Relaxed structures: I41/amd YSi2(001) on Fm-3m Ag(100)

1 cell of YSi2(001) on 2 of Ag(100), with [100] along [001]; the film is strained by +3.3% and +3.3% in the plane and −5.1% along its normal. The learned potential PET-MAD placed the film on the substrate, for up to three pairs of terminations. DFT then relaxed up to 6 Å on each side of the interface, with the rest of the substrate held and the rest of the film rigid, and the same atoms of each slab alone.

The interface (12 Ag, 8 Si and 4 Y atoms), relaxed in r2SCAN+rVV10:
24
Lattice="2.8869 2.8869 0 -2.8869 2.8869 0 0 0 38.4" pbc="T T F"
Ag 1.441 1.445 7.073
Ag 1.441 4.332 7.073
Ag -0.002 2.887 9.081
Ag 2.885 2.887 9.081
Ag -1.443 1.445 11.126
Ag 1.444 1.445 11.126
Ag 0.002 0.002 13.148
Ag 0.002 2.889 13.15
Ag -1.439 4.333 15.148
Ag -1.439 1.446 15.182
Ag -2.881 2.891 17.226
Ag 0.006 2.89 17.276
Si -1.436 4.335 18.771
Y -1.435 1.449 19.951
Si -1.434 4.337 21.04
Si -2.877 2.894 22.157
Y 0.009 2.893 23.304
Si -2.881 2.889 24.446
Si -1.428 1.456 25.576
Y 1.455 1.455 26.692
Si -1.429 1.454 27.861
Si 0.007 2.902 29.041
Y -2.873 2.897 30.253
Si 0.012 2.893 31.314

The strained slab of I41/amd YSi2(001) alone (8 Si and 4 Y atoms), relaxed in r2SCAN+rVV10:
12
Lattice="2.8869 2.8869 0 -2.8869 2.8869 0 0 0 25.92" pbc="T T F"
Si -1.422 4.344 6.665
Y -1.423 1.458 7.75
Si -1.424 4.347 8.92
Si -2.864 2.901 10.126
Y 0.022 2.9 11.303
Si -2.87 2.896 12.395
Si -1.417 1.463 13.525
Y -1.421 4.349 14.64
Si -1.418 1.461 15.81
Si 0.019 2.909 16.99
Y -2.862 2.905 18.202
Si 0.023 2.901 19.263
